Relaxed crystal structures

Rb(ClO4)Ne (F-43m), relaxed in r2SCAN:
{"group": "F-43m", "cell": {"a": 7.65}, "sites": [["Rb", "4a", 0, 0, 0], ["Cl", "4b", 0.5, 0.5, 0.5], ["O", "16e", 0.6095, 0.6095, 0.6095], ["Ne", "4c", 0.25, 0.25, 0.25]]}

Rb(ClO4)He (F-43m), relaxed in r2SCAN:
{"group": "F-43m", "cell": {"a": 7.629}, "sites": [["Rb", "4a", 0, 0, 0], ["Cl", "4b", 0.5, 0.5, 0.5], ["O", "16e", 0.6098, 0.6098, 0.6098], ["He", "4c", 0.25, 0.25, 0.25]]}

Rb(ClO4)Ne (P63mc), relaxed in r2SCAN:
{"group": "P6_3mc", "cell": {"a": 5.599, "c": 9.164}, "sites": [["Rb", "2a", 0, 0, 0.4475], ["Cl", "2b", "1/3", "2/3", 0.2423], ["O", "2b", "1/3", "2/3", 0.401], ["O", "6c", 0.1924, 0.8076, 0.1904], ["Ne", "2b", "1/3", "2/3", 0.8636]]}

Rb(ClO4)Ne (Cmcm), relaxed in r2SCAN:
{"group": "Cmcm", "cell": {"a": 5.95, "b": 9.516, "c": 9.136}, "sites": [["Rb", "4a", 0, 0, 0], ["Cl", "4c", 0, 0.3776, 0.25], ["O", "8f", 0, 0.2912, 0.1198], ["O", "8g", 0.1986, 0.4662, 0.25], ["Ne", "4c", 0, 0.7345, 0.25]]}
